Relaxed surfaces of W4Mg3RuO16 (P-1)

Miller indices refer to the conventional cell with roughly a = 9.9 Å, b = 5.7 Å, c = 10.5 Å, alpha = 90.1°, beta = 117.9°, gamma = 90.1°. A slab's termination, or an adsorbate's site, needn't be the most stable one. Unless it was free, the lattice is the bulk crystal's, which may come from another functional.

A (211) slab (18 Mg, 96 O, 6 Ru and 24 W atoms, net moment 2 μB), relaxed in r2SCAN+U:
144
Lattice="11.8883 0 0 -1.2641 15.1294 0 0 0 24.5669" pbc="T T F"
O 3.825 0.41 7.015
O 2.579 4.965 8.152
O 8.752 1.15 8.349
O 8.338 8.742 8.332
O 10.874 2.632 8.352
O 4.973 6.343 8.4
O 2.793 13.144 8.38
W 2.269 14.853 8.548
O 7.913 6.053 8.629
O 1.616 10.019 8.594
O 7.177 13.565 8.575
O 2.193 2.321 8.658
O 10.685 10.001 8.659
O 0.473 14.788 8.923
O 4.862 3.432 9.006
Mg 6.297 4.959 9.048
Ru 3.322 6.655 8.968
Mg 0.5 1.334 9.134
O 7.644 3.326 9.065
O 1.205 7.275 9.108
O 4.386 10.979 9.099
O 10.452 7.24 9.227
W 0.313 8.913 9.154
O 7.082 10.787 9.234
Mg 5.806 12.336 9.245
O 9.704 14.88 9.179
W 8.94 10.461 9.325
W 9.459 2.988 9.368
W 3.089 3.69 9.358
W 5.416 9.379 9.417
W 7.917 14.925 9.416
W 8.661 7.385 9.485
Mg 6.188 1.916 9.56
Ru 2.467 11.489 9.68
Mg -0.699 13.404 9.747
O 4.553 0.671 9.762
Mg -0.128 5.802 9.773
O 3.935 8.331 9.91
O 9.513 12.177 9.959
O 10.035 4.541 10.069
O 0.955 4.179 10.238
O 0.594 11.983 10.209
O 7.329 0.304 10.337
O 6.698 7.962 10.303
O 3.314 5.433 10.441
O 9.619 1.779 10.697
O 9.019 9.215 10.689
O 3 12.913 10.949
O -0.046 9.016 11.02
O 6.276 5.249 11.096
O 0.733 1.588 11.174
O 3.005 2.967 11.172
O 2.359 10.328 11.233
O 5.665 12.84 11.174
O 8.53 6.672 11.319
O 7.94 14.155 11.288
O 5.942 2.539 11.497
O -0.392 6.422 11.659
O 5.225 10.158 11.719
O -1.126 13.88 11.654
Mg 4.148 1.453 11.805
Mg 3.566 8.873 11.85
Ru 0.579 10.786 11.822
W 1.045 3.365 11.86
W 9.386 12.67 12.024
Mg 9.844 5.282 12.122
W 6.736 7.164 12.097
W 6.082 14.665 12.055
O 8.354 3.774 12.25
O 2.095 7.482 12.175
O 7.733 11.329 12.24
O 1.613 14.994 12.185
O 4.946 7.308 12.283
O 11.222 3.626 12.382
W 6.561 3.96 12.409
Mg 3.455 5.826 12.42
O 10.435 11.182 12.367
O 4.281 14.849 12.372
W 5.948 11.53 12.56
W 2.643 13.508 12.569
Mg 9.782 2.245 12.675
W 0.387 7.719 12.697
Mg 9.141 9.628 12.729
Ru 0.817 0.274 12.759
O 1.814 4.672 12.897
O 1.286 12.365 12.934
O 7.972 0.955 13.045
O 7.346 8.564 13.051
O 4.774 4.439 13.214
O 10.924 0.77 13.323
O 7.026 5.856 13.414
O 10.29 8.118 13.382
O 0.675 9.491 13.408
O 4.075 12.139 13.355
O 1.465 2.075 13.549
O 6.364 13.419 13.453
O 9.02 13.321 13.659
O 4.285 1.886 13.838
O 3.663 9.31 13.876
O 9.974 5.651 14.11
O 6.592 3.155 14.215
O 0.453 6.901 14.318
O 5.951 10.838 14.332
O -0.411 14.24 14.386
O 3.268 6.55 14.493
O 9.391 2.749 14.631
O 2.539 14.045 14.58
Mg 1.564 5.299 14.781
O 8.748 10.42 14.81
W 7.891 1.677 14.918
Mg 0.858 12.821 14.88
Ru 9.579 14.711 14.864
W 4.659 3.726 15.041
Mg 7.101 9.189 14.992
W 4.367 0.656 15.211
W 10.204 7.411 15.185
W 3.83 8.111 15.197
W 4.129 11.334 15.224
O 6.227 0.302 15.265
O 2.868 3.848 15.321
W 1.116 2.2 15.409
Mg 0.918 9.755 15.441
O 2.325 11.366 15.407
Mg 6.245 13.88 15.396
O 8.907 0.118 15.511
O 0.226 3.836 15.467
Mg 7.015 6.134 15.462
O 8.433 7.66 15.54
O 5.651 7.788 15.489
Ru 9.991 4.437 15.585
O -0.326 11.423 15.648
O 2.651 1.086 15.902
O 11.719 1.075 15.942
O 5.401 5.052 15.909
O 11.106 8.758 15.908
W 9.765 11.374 16.016
O 8.321 4.695 16.143
O 4.836 12.691 16.101
O 5.004 2.362 16.19
O 2.405 8.455 16.211
O 9.267 13.09 16.204
O 4.507 9.95 16.265
O 10.7 6.117 16.395
O 9.472 10.684 17.549

A (211) slab with CO added as an adsorbate (1 C, 18 Mg, 97 O, 6 Ru and 24 W atoms), relaxed in r2SCAN+U with the first 44 atoms held:
146
Lattice="11.8883 0 0 -1.2641 15.1294 0 0 0 24.5669" pbc="T T F"
O 3.842 0.395 5.765
O 2.585 4.967 6.902
O 8.752 1.157 7.094
O 10.87 2.645 7.103
O 4.981 6.366 7.149
O 8.346 8.738 7.058
O 2.791 13.129 7.136
O 1.634 10.017 7.347
O 7.185 13.564 7.309
W 2.273 14.839 7.297
O 2.187 2.329 7.397
O 7.883 6.073 7.401
O 10.697 9.995 7.402
Ru 3.317 6.648 7.709
O 0.475 14.796 7.663
O 7.639 3.331 7.816
O 4.861 3.427 7.756
Mg 6.287 4.957 7.809
Mg 0.497 1.339 7.881
O 1.213 7.264 7.855
W 0.344 8.915 7.905
O 4.487 10.897 7.881
O 9.704 14.89 7.927
O 10.443 7.204 7.953
O 7.11 10.763 7.961
Mg 5.859 12.313 8.014
W 9.454 2.995 8.12
W 3.088 3.681 8.112
W 5.444 9.328 8.134
W 8.975 10.462 8.069
W 8.673 7.4 8.227
W 7.913 14.927 8.157
Mg 6.189 1.904 8.303
O 4.551 0.665 8.51
Mg -0.125 5.794 8.529
Ru 2.451 11.505 8.479
Mg -0.703 13.419 8.49
O 3.945 8.326 8.646
O 9.509 12.182 8.697
O 10.026 4.547 8.826
O 0.565 11.982 8.928
O 0.96 4.177 8.987
O 7.338 0.306 9.076
O 6.654 8.029 9.055
O 3.316 5.439 9.188
O 9.025 9.205 9.427
O 9.613 1.788 9.451
O -0.055 9.041 9.746
O 2.99 12.911 9.719
O 6.272 5.259 9.846
O 0.736 1.592 9.917
O 3.014 2.965 9.913
O 5.666 12.838 9.922
O 2.356 10.314 9.994
O 7.939 14.157 10.028
O 8.497 6.7 10.064
O 5.947 2.533 10.236
O -0.393 6.431 10.399
O -1.121 13.884 10.393
O 5.225 10.161 10.461
Mg 4.148 1.452 10.561
W 1.04 3.366 10.616
Mg 3.556 8.865 10.613
Ru 0.574 10.804 10.558
W 9.378 12.683 10.771
W 6.086 14.675 10.808
W 6.737 7.167 10.884
O 2.069 7.506 10.928
O 1.608 14.989 10.926
O 8.347 3.796 11.009
Mg 9.841 5.322 10.954
O 4.941 7.325 11.028
O 7.728 11.337 10.98
O 11.225 3.644 11.134
W 6.551 3.957 11.149
O 10.438 11.194 11.097
O 4.282 14.848 11.115
Mg 3.442 5.849 11.17
W 5.945 11.527 11.313
W 2.646 13.522 11.344
Mg 9.789 2.27 11.43
Ru 0.818 0.274 11.505
W 0.345 7.718 11.476
Mg 9.163 9.631 11.498
O 1.826 4.67 11.639
O 1.298 12.353 11.698
O 7.96 0.96 11.801
O 7.344 8.581 11.804
O 4.776 4.445 11.95
O 10.917 0.775 12.061
O 10.32 8.134 12.11
O 0.686 9.529 12.123
O 4.085 12.141 12.105
O 7.003 5.878 12.174
O 6.368 13.425 12.196
O 1.468 2.073 12.286
O 9.016 13.332 12.4
O 4.294 1.875 12.582
O 3.665 9.328 12.631
O 9.928 5.679 12.913
O 6.589 3.159 12.956
O 0.466 6.881 13.07
O 5.959 10.841 13.078
O -0.406 14.232 13.127
O 3.271 6.561 13.234
O 2.547 14.048 13.324
O 9.419 2.764 13.392
Mg 1.584 5.297 13.528
O 8.749 10.441 13.537
Mg 0.864 12.818 13.646
Ru 9.594 14.723 13.605
W 7.923 1.715 13.677
W 4.674 3.732 13.785
Mg 7.114 9.201 13.761
W 10.166 7.316 13.949
W 3.828 8.12 13.946
O 6.243 0.313 14.018
W 4.388 0.671 13.977
O 2.88 3.832 14.049
W 4.128 11.338 13.979
Mg 6.254 13.9 14.145
O 8.927 0.133 14.242
W 1.142 2.222 14.154
O 0.285 3.85 14.239
Mg 7.006 6.159 14.237
O 5.647 7.804 14.237
Mg 0.893 9.731 14.189
O 2.328 11.372 14.168
O 8.412 7.685 14.296
O -0.318 11.412 14.399
Ru 9.984 4.359 14.577
O 5.365 5.08 14.648
O 11.103 8.71 14.593
O 2.671 1.087 14.661
O 11.742 1.081 14.655
W 9.771 11.369 14.757
O 4.847 12.699 14.842
O 5.022 2.375 14.941
O 8.207 4.741 14.871
O 9.293 13.094 14.939
O 2.407 8.459 14.962
O 4.512 9.959 15.021
O 10.654 6.126 15.257
C 10.149 3.437 16.175
O 9.457 10.679 16.284
O 10.276 2.918 17.191

A (211) slab with CO added as an adsorbate (1 C, 18 Mg, 97 O, 6 Ru and 24 W atoms), relaxed in r2SCAN+U with the first 44 atoms held:
146
Lattice="11.8883 0 0 -1.2641 15.1294 0 0 0 24.5669" pbc="T T F"
O 3.842 0.395 5.765
O 2.585 4.967 6.902
O 8.752 1.157 7.094
O 10.87 2.645 7.103
O 4.981 6.366 7.149
O 8.346 8.738 7.058
O 2.791 13.129 7.136
O 1.634 10.017 7.347
O 7.185 13.564 7.309
W 2.273 14.839 7.297
O 2.187 2.329 7.397
O 7.883 6.073 7.401
O 10.697 9.995 7.402
Ru 3.317 6.648 7.709
O 0.475 14.796 7.663
O 7.639 3.331 7.816
O 4.861 3.427 7.756
Mg 6.287 4.957 7.809
Mg 0.497 1.339 7.881
O 1.213 7.264 7.855
W 0.344 8.915 7.905
O 4.487 10.897 7.881
O 9.704 14.89 7.927
O 10.443 7.204 7.953
O 7.11 10.763 7.961
Mg 5.859 12.313 8.014
W 9.454 2.995 8.12
W 3.088 3.681 8.112
W 5.444 9.328 8.134
W 8.975 10.462 8.069
W 8.673 7.4 8.227
W 7.913 14.927 8.157
Mg 6.189 1.904 8.303
O 4.551 0.665 8.51
Mg -0.125 5.794 8.529
Ru 2.451 11.505 8.479
Mg -0.703 13.419 8.49
O 3.945 8.326 8.646
O 9.509 12.182 8.697
O 10.026 4.547 8.826
O 0.565 11.982 8.928
O 0.96 4.177 8.987
O 7.338 0.306 9.076
O 6.654 8.029 9.055
O 3.323 5.436 9.187
O 9.614 1.791 9.448
O 9.022 9.2 9.428
O 2.977 12.88 9.714
O -0.042 9.016 9.76
O 0.736 1.596 9.923
O 3.01 2.967 9.919
O 6.268 5.26 9.858
O 5.67 12.832 9.926
O 2.376 10.292 10.007
O 7.94 14.154 10.025
O 8.496 6.692 10.066
O 5.941 2.536 10.241
O -0.404 6.439 10.405
O -1.117 13.881 10.39
Mg 4.141 1.441 10.546
O 5.24 10.156 10.47
W 1.034 3.359 10.625
Mg 3.579 8.868 10.609
Ru 0.603 10.806 10.563
W 9.394 12.678 10.775
W 6.096 14.671 10.802
Mg 9.842 5.297 10.868
W 6.742 7.165 10.884
O 2.098 7.476 10.92
O 8.343 3.796 11.005
O 4.948 7.316 11.035
O 7.738 11.326 10.99
O 1.613 15.009 10.961
O 11.212 3.657 11.122
O 10.445 11.188 11.105
O 4.296 14.856 11.103
W 6.549 3.953 11.153
Mg 3.456 5.83 11.164
W 5.954 11.528 11.315
W 2.661 13.529 11.328
Mg 9.787 2.26 11.423
W 0.39 7.74 11.435
Ru 0.805 0.273 11.513
Mg 9.148 9.65 11.478
O 1.829 4.67 11.64
O 1.295 12.351 11.671
O 7.97 0.971 11.785
O 7.345 8.579 11.81
O 10.87 0.74 11.994
O 4.775 4.447 11.968
O 10.283 8.135 12.13
O 4.094 12.135 12.118
O 7.019 5.88 12.189
O 0.679 9.497 12.155
O 6.374 13.422 12.201
O 1.362 2.088 12.342
O 9.022 13.314 12.407
O 4.276 1.891 12.587
O 3.675 9.307 12.629
O 9.963 5.675 12.856
O 6.581 3.161 12.964
O 0.446 6.921 13.06
O 5.966 10.841 13.087
O -0.403 14.233 13.11
O 3.275 6.554 13.247
O 9.396 2.774 13.374
O 2.53 14.047 13.375
Mg 1.569 5.33 13.502
O 8.754 10.439 13.568
Mg 0.861 12.811 13.6
Ru 9.599 14.741 13.588
W 7.907 1.686 13.661
W 4.668 3.725 13.795
Mg 7.108 9.206 13.76
W 4.388 0.641 13.939
W 10.205 7.432 13.93
O 6.242 0.312 13.993
W 3.838 8.116 13.954
W 4.141 11.345 13.979
O 2.863 3.848 14.083
Mg 6.269 13.886 14.138
O 0.221 3.908 14.195
Mg 7.019 6.15 14.245
Mg 0.927 9.759 14.185
O 2.339 11.366 14.166
O 8.916 0.141 14.27
W 1.177 2.289 14.253
Ru 9.993 4.461 14.329
O 8.434 7.679 14.296
O 5.659 7.788 14.251
O -0.314 11.427 14.395
O 11.727 1.097 14.528
O 2.669 1.104 14.646
O 5.401 5.052 14.667
O 11.112 8.772 14.658
W 9.778 11.397 14.766
O 5.006 2.363 14.942
O 8.324 4.709 14.901
O 4.854 12.702 14.853
O 2.414 8.458 14.968
O 4.523 9.954 15.015
O 9.3 13.119 14.951
O 10.697 6.138 15.143
O 9.485 10.715 16.302
C 1.356 2.667 16.434
O 1.608 2.932 17.502

A (211) slab with CO added as an adsorbate (1 C, 18 Mg, 97 O, 6 Ru and 24 W atoms), relaxed in r2SCAN+U with the first 44 atoms held:
146
Lattice="11.8883 0 0 -1.2641 15.1294 0 0 0 24.5669" pbc="T T F"
O 3.842 0.395 5.765
O 2.585 4.967 6.902
O 8.752 1.157 7.094
O 10.87 2.645 7.103
O 4.981 6.366 7.149
O 8.346 8.738 7.058
O 2.791 13.129 7.136
O 1.634 10.017 7.347
O 7.185 13.564 7.309
W 2.273 14.839 7.297
O 2.187 2.329 7.397
O 7.883 6.073 7.401
O 10.697 9.995 7.402
Ru 3.317 6.648 7.709
O 0.475 14.796 7.663
O 7.639 3.331 7.816
O 4.861 3.427 7.756
Mg 6.287 4.957 7.809
Mg 0.497 1.339 7.881
O 1.213 7.264 7.855
W 0.344 8.915 7.905
O 4.487 10.897 7.881
O 9.704 14.89 7.927
O 10.443 7.204 7.953
O 7.11 10.763 7.961
Mg 5.859 12.313 8.014
W 9.454 2.995 8.12
W 3.088 3.681 8.112
W 5.444 9.328 8.134
W 8.975 10.462 8.069
W 8.673 7.4 8.227
W 7.913 14.927 8.157
Mg 6.189 1.904 8.303
O 4.551 0.665 8.51
Mg -0.125 5.794 8.529
Ru 2.451 11.505 8.479
Mg -0.703 13.419 8.49
O 3.945 8.326 8.646
O 9.509 12.182 8.697
O 10.026 4.547 8.826
O 0.565 11.982 8.928
O 0.96 4.177 8.987
O 7.338 0.306 9.076
O 6.654 8.029 9.055
O 3.318 5.436 9.189
O 9.615 1.787 9.448
O 9.023 9.201 9.429
O 2.973 12.877 9.719
O -0.045 9.011 9.759
O 0.734 1.597 9.921
O 3.009 2.974 9.922
O 6.27 5.257 9.857
O 5.668 12.832 9.924
O 2.373 10.289 10.005
O 7.942 14.15 10.025
O 8.497 6.69 10.064
O 5.94 2.531 10.24
O -0.406 6.428 10.403
O -1.129 13.885 10.397
O 5.237 10.154 10.47
Mg 4.14 1.446 10.554
W 1.04 3.376 10.624
Mg 3.577 8.863 10.607
Ru 0.6 10.801 10.562
W 9.39 12.674 10.771
W 6.087 14.666 10.801
Mg 9.839 5.286 10.869
W 6.738 7.157 10.881
O 2.098 7.472 10.917
O 1.609 15.008 10.949
O 8.342 3.788 11.004
O 4.946 7.312 11.032
O 7.735 11.329 10.987
O 11.213 3.63 11.131
O 10.436 11.19 11.113
O 4.292 14.856 11.103
W 6.546 3.949 11.156
Mg 3.443 5.822 11.181
W 5.95 11.526 11.316
W 2.654 13.525 11.334
Mg 9.777 2.243 11.427
W 0.392 7.725 11.435
Ru 0.817 0.279 11.499
Mg 9.146 9.638 11.478
O 1.802 4.674 11.67
O 1.285 12.35 11.67
O 7.981 0.961 11.786
O 7.344 8.572 11.806
O 4.773 4.438 11.963
O 10.923 0.77 12.07
O 10.276 8.117 12.131
O 4.09 12.134 12.114
O 7.017 5.874 12.188
O 0.671 9.486 12.151
O 6.368 13.418 12.2
O 1.462 2.078 12.29
O 9.016 13.32 12.407
O 4.285 1.877 12.594
O 3.675 9.314 12.628
O 9.961 5.649 12.858
O 6.586 3.15 12.96
O 0.442 6.904 13.051
O 5.965 10.84 13.085
O -0.419 14.239 13.127
O 3.288 6.564 13.238
O 9.378 2.744 13.377
O 2.519 14.038 13.367
Mg 1.565 5.326 13.614
O 8.754 10.418 13.561
Mg 0.849 12.811 13.603
Ru 9.576 14.707 13.611
W 7.881 1.662 13.665
W 4.658 3.709 13.796
Mg 7.11 9.194 13.754
W 10.204 7.41 13.924
W 3.845 8.118 13.948
O 6.225 0.295 13.999
W 4.362 0.642 13.965
W 4.129 11.337 13.975
O 2.868 3.825 14.06
Mg 6.245 13.871 14.141
W 1.109 2.184 14.15
O 0.195 3.804 14.203
Mg 7.01 6.133 14.244
O 5.665 7.789 14.246
Mg 0.923 9.752 14.179
O 2.328 11.354 14.16
O 8.903 0.113 14.264
Ru 9.982 4.426 14.327
O 8.437 7.661 14.295
O -0.324 11.415 14.394
O 2.645 1.094 14.657
O 11.715 1.063 14.698
O 5.389 5.046 14.661
O 11.12 8.743 14.66
W 9.769 11.372 14.769
O 5.012 2.35 14.948
O 8.318 4.693 14.9
O 4.835 12.691 14.857
O 2.418 8.455 14.969
O 4.519 9.951 15.014
O 9.27 13.086 14.956
O 10.696 6.107 15.136
C 1.489 5.954 15.901
O 9.479 10.678 16.301
O 1.421 6.123 17.009

A (211) slab with CO added as an adsorbate (1 C, 18 Mg, 97 O, 6 Ru and 24 W atoms, net moment 2 μB), relaxed in r2SCAN+U with the first 44 atoms held:
146
Lattice="11.8883 0 0 -1.2641 15.1294 0 0 0 24.5669" pbc="T T F"
O 3.842 0.395 5.765
O 2.585 4.967 6.902
O 8.752 1.157 7.094
O 10.87 2.645 7.103
O 4.981 6.366 7.149
O 8.346 8.738 7.058
O 2.791 13.129 7.136
O 1.634 10.017 7.347
O 7.185 13.564 7.309
W 2.273 14.839 7.297
O 2.187 2.329 7.397
O 7.883 6.073 7.401
O 10.697 9.995 7.402
Ru 3.317 6.648 7.709
O 0.475 14.796 7.663
O 7.639 3.331 7.816
O 4.861 3.427 7.756
Mg 6.287 4.957 7.809
Mg 0.497 1.339 7.881
O 1.213 7.264 7.855
W 0.344 8.915 7.905
O 4.487 10.897 7.881
O 9.704 14.89 7.927
O 10.443 7.204 7.953
O 7.11 10.763 7.961
Mg 5.859 12.313 8.014
W 9.454 2.995 8.12
W 3.088 3.681 8.112
W 5.444 9.328 8.134
W 8.975 10.462 8.069
W 8.673 7.4 8.227
W 7.913 14.927 8.157
Mg 6.189 1.904 8.303
O 4.551 0.665 8.51
Mg -0.125 5.794 8.529
Ru 2.451 11.505 8.479
Mg -0.703 13.419 8.49
O 3.945 8.326 8.646
O 9.509 12.182 8.697
O 10.026 4.547 8.826
O 0.565 11.982 8.928
O 0.96 4.177 8.987
O 7.338 0.306 9.076
O 6.654 8.029 9.055
O 3.319 5.435 9.189
O 9.623 1.788 9.447
O 9.022 9.2 9.428
O 2.979 12.872 9.716
O -0.045 9.019 9.757
O 0.721 1.599 9.888
O 3.005 2.963 9.921
O 6.272 5.235 9.869
O 5.674 12.827 9.926
O 2.364 10.298 10.007
O 7.947 14.158 10.029
O 8.494 6.688 10.062
O 5.946 2.529 10.251
O -0.4 6.427 10.403
O -1.117 13.882 10.388
O 5.233 10.16 10.473
Mg 4.155 1.451 10.573
W 1.039 3.377 10.619
Mg 3.57 8.866 10.608
Ru 0.586 10.811 10.565
W 9.384 12.693 10.777
W 6.104 14.72 10.828
Mg 9.839 5.282 10.866
W 6.738 7.146 10.881
O 2.09 7.48 10.919
O 8.346 3.793 10.994
O 4.943 7.307 11.028
O 7.739 11.33 10.985
O 1.614 15.011 10.951
O 11.216 3.613 11.13
O 10.433 11.196 11.107
O 4.3 14.876 11.116
W 6.56 3.936 11.181
Mg 3.459 5.828 11.178
W 5.95 11.54 11.303
W 2.669 13.518 11.334
Ru 0.856 0.296 11.426
Mg 9.775 2.198 11.443
W 0.38 7.733 11.441
Mg 9.142 9.641 11.482
O 1.812 4.684 11.642
O 1.267 12.363 11.663
O 8.022 0.976 11.776
O 7.335 8.565 11.803
O 4.786 4.421 11.986
O 10.988 0.728 12.103
O 10.286 8.13 12.119
O 0.67 9.5 12.145
O 4.08 12.15 12.113
O 7.013 5.865 12.191
O 6.369 13.435 12.199
O 1.461 2.08 12.273
O 9.019 13.308 12.41
O 4.267 1.9 12.614
O 3.665 9.312 12.627
O 9.974 5.676 12.835
O 6.638 3.083 12.987
O 0.451 6.916 13.061
O 5.946 10.854 13.082
O -0.47 14.334 13.086
O 3.265 6.554 13.235
O 9.369 2.797 13.314
O 2.471 14.051 13.368
Mg 1.531 5.304 13.531
O 8.73 10.422 13.555
Mg 0.798 12.859 13.575
Mg 7.087 9.199 13.748
Ru 9.533 14.698 13.658
W 4.618 3.703 13.812
W 7.905 1.724 13.863
W 10.197 7.417 13.931
W 3.817 8.111 13.949
O 6.157 0.294 14.043
W 4.328 0.645 13.979
W 4.1 11.32 13.97
W 1.051 2.158 14.14
O 2.847 3.889 14.088
O 2.301 11.354 14.14
Mg 6.136 13.875 14.115
O 8.799 0.152 14.229
O 0.193 3.817 14.169
Mg 6.992 6.159 14.243
O 5.642 7.784 14.246
Mg 0.896 9.774 14.173
Ru 9.98 4.435 14.293
O 8.424 7.674 14.284
O -0.358 11.464 14.377
O 2.574 1.101 14.646
O 11.089 8.787 14.635
O 11.643 1.075 14.738
O 5.41 5.018 14.658
O 8.318 4.755 14.847
W 9.739 11.368 14.771
O 4.785 12.678 14.863
O 4.918 2.35 14.98
O 2.387 8.452 14.951
O 4.493 9.94 15.014
O 9.196 13.071 14.974
O 10.706 6.134 15.129
C 7.746 2.266 15.807
O 9.469 10.662 16.3
O 7.637 2.479 16.924

A (211) slab with CO added as an adsorbate (1 C, 18 Mg, 97 O, 6 Ru and 24 W atoms), relaxed in r2SCAN+U with the first 44 atoms held:
146
Lattice="11.8883 0 0 -1.2641 15.1294 0 0 0 24.5669" pbc="T T F"
O 3.842 0.395 5.765
O 2.585 4.967 6.902
O 8.752 1.157 7.094
O 10.87 2.645 7.103
O 4.981 6.366 7.149
O 8.346 8.738 7.058
O 2.791 13.129 7.136
O 1.634 10.017 7.347
O 7.185 13.564 7.309
W 2.273 14.839 7.297
O 2.187 2.329 7.397
O 7.883 6.073 7.401
O 10.697 9.995 7.402
Ru 3.317 6.648 7.709
O 0.475 14.796 7.663
O 7.639 3.331 7.816
O 4.861 3.427 7.756
Mg 6.287 4.957 7.809
Mg 0.497 1.339 7.881
O 1.213 7.264 7.855
W 0.344 8.915 7.905
O 4.487 10.897 7.881
O 9.704 14.89 7.927
O 10.443 7.204 7.953
O 7.11 10.763 7.961
Mg 5.859 12.313 8.014
W 9.454 2.995 8.12
W 3.088 3.681 8.112
W 5.444 9.328 8.134
W 8.975 10.462 8.069
W 8.673 7.4 8.227
W 7.913 14.927 8.157
Mg 6.189 1.904 8.303
O 4.551 0.665 8.51
Mg -0.125 5.794 8.529
Ru 2.451 11.505 8.479
Mg -0.703 13.419 8.49
O 3.945 8.326 8.646
O 9.509 12.182 8.697
O 10.026 4.547 8.826
O 0.565 11.982 8.928
O 0.96 4.177 8.987
O 7.338 0.306 9.076
O 6.654 8.029 9.055
O 3.319 5.435 9.187
O 9.023 9.201 9.429
O 9.617 1.793 9.451
O 2.971 12.888 9.716
O -0.043 9.014 9.759
O 0.738 1.593 9.917
O 3.01 2.97 9.919
O 6.274 5.246 9.867
O 5.667 12.832 9.92
O 2.378 10.292 10.007
O 7.942 14.15 10.026
O 8.497 6.689 10.064
O 5.945 2.533 10.245
O -0.401 6.43 10.404
O -1.129 13.886 10.402
O 5.237 10.154 10.468
Mg 4.145 1.449 10.556
W 1.032 3.364 10.614
Mg 3.579 8.864 10.607
Ru 0.604 10.803 10.561
W 9.389 12.677 10.765
W 6.102 14.709 10.824
Mg 9.843 5.287 10.863
W 6.739 7.152 10.881
O 2.1 7.473 10.914
O 8.348 3.794 11.02
O 4.947 7.308 11.031
O 7.735 11.335 10.981
O 1.616 15.014 10.954
O 11.211 3.621 11.136
O 10.436 11.197 11.112
O 4.3 14.87 11.116
W 6.553 3.942 11.175
Mg 3.452 5.824 11.169
W 5.945 11.539 11.296
W 2.659 13.527 11.331
W 0.394 7.734 11.433
Ru 0.817 0.282 11.508
Mg 9.747 2.241 11.451
Mg 9.143 9.645 11.478
O 1.811 4.673 11.642
O 1.29 12.358 11.666
O 8.005 0.98 11.781
O 7.342 8.569 11.804
O 4.775 4.439 11.972
O 10.924 0.782 12.074
O 10.286 8.131 12.122
O 4.09 12.146 12.11
O 7.016 5.872 12.193
O 0.679 9.491 12.152
O 6.374 13.431 12.19
O 1.459 2.085 12.296
O 9.031 13.322 12.403
O 4.269 1.894 12.6
O 3.675 9.306 12.628
O 9.973 5.669 12.843
O 6.584 3.121 12.972
O 0.454 6.916 13.054
O 5.96 10.851 13.077
O -0.416 14.245 13.141
O 3.274 6.552 13.241
O 9.341 2.753 13.411
O 2.518 14.041 13.368
Mg 1.553 5.312 13.523
O 8.751 10.429 13.557
Mg 0.851 12.809 13.602
Ru 9.581 14.706 13.605
Mg 7.102 9.207 13.749
W 7.866 1.685 13.817
W 4.64 3.721 13.798
W 10.207 7.427 13.921
O 6.208 0.308 14.018
W 4.335 0.649 13.964
W 3.835 8.11 13.951
W 4.131 11.329 13.97
O 2.856 3.869 14.076
O 2.329 11.351 14.148
Mg 6.214 13.867 14.119
O 8.889 0.094 14.219
W 1.089 2.203 14.152
O 0.209 3.845 14.199
Mg 7.007 6.16 14.244
O 5.659 7.786 14.246
Mg 0.923 9.754 14.182
Ru 9.998 4.461 14.319
O 8.438 7.677 14.287
O -0.32 11.421 14.396
O 2.62 1.097 14.644
O 11.109 8.77 14.65
O 11.695 1.083 14.694
O 5.411 5.034 14.663
W 9.772 11.374 14.768
O 8.345 4.767 14.9
O 4.825 12.689 14.855
O 4.962 2.358 14.957
O 2.41 8.452 14.962
O 4.519 9.946 15.011
O 9.282 13.091 14.955
O 10.725 6.131 15.122
C 7.609 2.302 15.773
O 9.475 10.683 16.3
O 7.463 2.544 16.871
